Relaxed crystal structures

Cu3Pa7O19 (P63/m), relaxed in r2SCAN:
{"group": "P6_3/m", "cell": {"a": 6.877, "c": 21.404}, "sites": [["Cu", "6g", 0.5, 0, 0], ["Pa", "2b", 0, 0, 0], ["Pa", "12i", 0.6878, 0.6659, 0.1524], ["O", "12i", 0.075, 0.6667, 0.1556], ["O", "12i", 0.7217, 0.7069, 0.0492], ["O", "6h", 0.7239, 0.6724, 0.25], ["O", "4e", 0, 0, 0.1344], ["O", "4f", "2/3", "1/3", 0.1393]]}

CuAlO2 (R-3m), relaxed in r2SCANh:
{"group": "R-3m", "cell": {"a": 2.841, "c": 16.901}, "sites": [["Cu", "3a", 0, 0, 0], ["Al", "3b", 0, 0, 0.5], ["O", "6c", 0, 0, 0.1098]]}
